Relaxed structures: Fm-3m TiN(100) on R-3m KPrTe2(10-14)

10 cells of TiN(100) on 2 of KPrTe2(10-14), with [021] along [1-210]; the film is strained by +2.7% and −2.2% in the plane and +0.1% along its normal. The learned potential PET-MAD placed the film on the substrate, for up to three pairs of terminations. DFT then relaxed up to 6 Å on each side of the interface, with the rest of the substrate held and the rest of the film rigid, and the same atoms of each slab alone.

The interface (14 K, 60 N, 14 Pr, 28 Te and 60 Ti atoms), relaxed in r2SCAN+rVV10:
176
Lattice="9.2523 0 0 0 9.7197 0 0 0 48" pbc="T T F"
Te 2.319 8.751 7.001
Te 6.945 8.751 7.001
K 0.006 6.1 7.162
K 4.632 6.1 7.162
Te 2.314 3.392 7.319
Te 6.94 3.392 7.319
Pr 0.003 1.121 7.399
Pr 4.63 1.121 7.399
Te -0.001 1.257 10.525
Te 4.625 1.257 10.525
K 2.313 8.35 10.54
K 6.939 8.35 10.54
Pr 2.313 3.522 10.552
Pr 6.939 3.522 10.552
Te 4.622 5.741 10.684
Te 9.248 5.741 10.684
Te 2.313 3.548 13.806
Te 6.939 3.548 13.806
K 0 0.912 13.941
K 4.626 0.912 13.941
Pr 0 5.772 13.941
Pr 4.626 5.772 13.941
Te 2.313 7.997 14.076
Te 6.939 7.997 14.076
Te 0 5.75 17.153
Te 4.626 5.75 17.153
K 2.313 3.114 17.288
K 6.939 3.114 17.288
Pr 2.313 7.974 17.288
Pr 6.939 7.974 17.288
Te 0 0.479 17.423
Te 4.626 0.479 17.423
Te 2.313 7.951 20.5
Te 6.939 7.951 20.5
Pr 0 0.456 20.635
Pr 4.626 0.456 20.635
K 0 5.316 20.635
K 4.626 5.316 20.635
Te 2.313 2.681 20.77
Te 6.939 2.681 20.77
Te 4.644 0.467 23.84
Te 9.233 0.458 23.843
K 2.312 7.547 23.945
Pr 2.296 2.675 23.988
Pr 6.955 2.705 24.005
K 6.939 7.516 23.984
Te 0.016 4.905 24.172
Te 4.611 4.892 24.154
K 4.694 0.141 27.25
Te 2.252 2.621 27.218
K 9.184 9.668 27.237
Te 6.998 2.751 27.294
Pr 4.562 4.752 27.324
Pr 0.099 5.139 27.441
Te 2.377 7.238 27.366
Te 6.894 7.04 27.456
N 4.137 3.853 30.217
N 0.42 5.705 30.179
N 5.053 0.878 30.29
N 8.754 8.693 30.302
N 2.276 9.649 30.344
N 7.849 1.848 30.399
Ti 3.185 1.865 30.428
N 1.332 2.821 30.398
Ti 5.984 2.832 30.411
N 6.901 4.778 30.371
N 3.23 6.727 30.426
Ti 7.807 6.753 30.386
Ti 1.381 7.694 30.387
N 5.949 7.719 30.436
Ti 0.436 0.9 30.532
Ti 8.727 3.748 30.51
Ti 2.288 4.775 30.463
Ti 5.078 5.807 30.532
Ti 4.116 8.652 30.523
Ti 6.902 9.64 30.503
N 3.199 1.864 32.448
N 5.978 2.844 32.447
Ti 0.411 5.768 32.442
N 7.83 6.723 32.45
N 1.354 7.698 32.443
N 0.422 0.893 32.487
Ti 5.041 0.918 32.486
Ti 7.801 1.854 32.515
Ti 1.371 2.853 32.507
Ti 4.143 3.8 32.465
N 8.758 3.805 32.478
N 2.277 4.782 32.452
Ti 6.914 4.787 32.493
N 5.052 5.758 32.491
Ti 3.175 6.715 32.513
Ti 6.011 7.71 32.522
Ti 8.77 8.635 32.485
N 4.132 8.668 32.488
Ti 2.273 9.636 32.501
N 6.905 9.642 32.474
Ti 0.435 0.892 34.567
N 5.053 0.897 34.606
Ti 3.208 1.871 34.551
N 7.829 1.867 34.619
N 1.353 2.838 34.614
Ti 5.975 2.839 34.554
N 4.128 3.809 34.597
Ti 8.748 3.81 34.567
Ti 2.277 4.78 34.557
N 6.904 4.782 34.61
N 0.428 5.754 34.591
Ti 5.06 5.753 34.572
N 3.203 6.724 34.617
Ti 7.834 6.726 34.559
Ti 1.351 7.693 34.555
N 5.979 7.699 34.624
Ti 4.119 8.674 34.568
N 8.755 8.668 34.605
N 2.278 9.642 34.614
Ti 6.904 9.644 34.563
N 0.429 0.895 36.679
Ti 5.053 0.895 36.708
N 3.205 1.867 36.679
Ti 7.829 1.867 36.708
Ti 1.352 2.839 36.708
N 5.981 2.839 36.679
Ti 4.128 3.811 36.708
N 8.756 3.811 36.679
N 2.28 4.782 36.679
Ti 6.904 4.783 36.708
Ti 0.427 5.755 36.708
N 5.055 5.755 36.679
Ti 3.203 6.727 36.708
N 7.831 6.726 36.679
N 1.354 7.698 36.679
Ti 5.978 7.699 36.708
N 4.13 8.67 36.679
Ti 8.754 8.671 36.708
Ti 2.278 9.643 36.708
N 6.906 9.642 36.679
Ti 0.427 0.894 38.787
N 5.055 0.894 38.807
Ti 3.203 1.866 38.787
N 7.83 1.866 38.807
N 1.354 2.838 38.807
Ti 5.978 2.838 38.787
N 4.13 3.81 38.807
Ti 8.754 3.81 38.787
Ti 2.277 4.782 38.787
N 6.905 4.782 38.807
N 0.429 5.754 38.807
Ti 5.053 5.754 38.787
N 3.204 6.726 38.807
Ti 7.829 6.726 38.787
Ti 1.352 7.698 38.787
N 5.98 7.698 38.807
Ti 4.128 8.67 38.787
N 8.756 8.67 38.807
N 2.279 9.642 38.807
Ti 6.904 9.642 38.787
Ti 5.055 0.893 40.785
Ti 7.83 1.865 40.785
Ti 1.354 2.837 40.785
Ti 4.13 3.809 40.785
Ti 6.905 4.781 40.785
Ti 0.429 5.753 40.785
Ti 3.204 6.725 40.785
Ti 5.98 7.697 40.785
Ti 8.756 8.669 40.785
Ti 2.279 9.641 40.785
N 0.43 0.896 40.965
N 3.206 1.868 40.965
N 5.982 2.84 40.965
N 8.758 3.812 40.965
N 2.281 4.784 40.965
N 5.057 5.756 40.965
N 7.832 6.728 40.965
N 1.356 7.7 40.965
N 4.131 8.672 40.965
N 6.907 9.644 40.965

The strained slab of Fm-3m TiN(100) alone (60 N and 60 Ti atoms), relaxed in r2SCAN+rVV10:
120
Lattice="9.2523 0 0 0 9.7197 0 0 0 24" pbc="T T F"
N 5.057 0.898 6.683
N 7.833 1.87 6.683
N 1.356 2.842 6.683
N 4.132 3.814 6.683
N 6.907 4.786 6.683
N 0.431 5.758 6.683
N 3.207 6.73 6.683
N 5.982 7.702 6.683
N 8.758 8.674 6.683
N 2.281 9.646 6.683
Ti 0.43 0.898 6.855
Ti 3.206 1.87 6.855
Ti 5.982 2.842 6.855
Ti 8.758 3.814 6.855
Ti 2.281 4.786 6.855
Ti 5.057 5.758 6.855
Ti 7.832 6.73 6.855
Ti 1.356 7.702 6.855
Ti 4.132 8.674 6.855
Ti 6.907 9.646 6.855
N 0.431 0.898 8.83
N 3.206 1.87 8.83
N 5.982 2.842 8.83
N 8.758 3.814 8.83
N 2.281 4.786 8.83
N 5.057 5.758 8.83
N 7.832 6.73 8.83
N 1.356 7.702 8.83
N 4.132 8.674 8.83
N 6.907 9.646 8.83
Ti 5.057 0.898 8.87
Ti 7.832 1.87 8.87
Ti 1.356 2.842 8.87
Ti 4.131 3.814 8.87
Ti 6.907 4.786 8.87
Ti 0.431 5.758 8.87
Ti 3.206 6.73 8.87
Ti 5.982 7.702 8.87
Ti 8.758 8.674 8.87
Ti 2.281 9.646 8.87
Ti 0.431 0.898 10.92
Ti 3.207 1.87 10.92
Ti 5.982 2.842 10.92
Ti 8.758 3.814 10.92
Ti 2.281 4.786 10.92
Ti 5.057 5.758 10.92
Ti 7.832 6.729 10.92
Ti 1.356 7.702 10.92
Ti 4.132 8.674 10.92
Ti 6.908 9.646 10.92
N 5.057 0.898 10.977
N 7.833 1.87 10.977
N 1.356 2.842 10.977
N 4.132 3.814 10.977
N 6.907 4.786 10.977
N 0.431 5.758 10.977
N 3.206 6.73 10.977
N 5.982 7.702 10.977
N 8.758 8.674 10.977
N 2.281 9.646 10.977
N 0.432 0.898 13.043
N 3.208 1.871 13.043
N 5.984 2.842 13.043
N 8.759 3.814 13.043
N 2.283 4.786 13.043
N 5.058 5.758 13.043
N 7.834 6.73 13.043
N 1.357 7.702 13.043
N 4.133 8.674 13.043
N 6.909 9.646 13.043
Ti 5.056 0.899 13.072
Ti 7.832 1.871 13.072
Ti 1.355 2.843 13.072
Ti 4.131 3.815 13.072
Ti 6.907 4.787 13.072
Ti 0.43 5.758 13.072
Ti 3.206 6.731 13.072
Ti 5.981 7.702 13.072
Ti 8.757 8.674 13.072
Ti 2.281 9.646 13.072
Ti 0.43 0.898 15.151
N 5.058 0.898 15.171
Ti 3.206 1.87 15.151
N 7.833 1.87 15.171
N 1.357 2.842 15.171
Ti 5.981 2.842 15.151
N 4.133 3.814 15.171
Ti 8.757 3.814 15.151
Ti 2.28 4.786 15.151
N 6.908 4.786 15.171
N 0.432 5.758 15.171
Ti 5.056 5.758 15.151
N 3.207 6.73 15.171
Ti 7.832 6.73 15.151
Ti 1.355 7.702 15.151
N 5.983 7.702 15.171
Ti 4.131 8.674 15.151
N 8.759 8.674 15.171
N 2.282 9.646 15.171
Ti 6.907 9.646 15.151
Ti 5.058 0.897 17.15
Ti 7.833 1.869 17.15
Ti 1.357 2.841 17.15
Ti 4.133 3.813 17.15
Ti 6.908 4.785 17.15
Ti 0.432 5.757 17.15
Ti 3.207 6.729 17.15
Ti 5.983 7.701 17.15
Ti 8.759 8.673 17.15
Ti 2.282 9.645 17.15
N 0.433 0.9 17.329
N 3.209 1.872 17.329
N 5.985 2.844 17.329
N 8.761 3.816 17.329
N 2.284 4.788 17.329
N 5.06 5.76 17.329
N 7.835 6.732 17.329
N 1.359 7.704 17.329
N 4.134 8.676 17.329
N 6.91 9.648 17.329
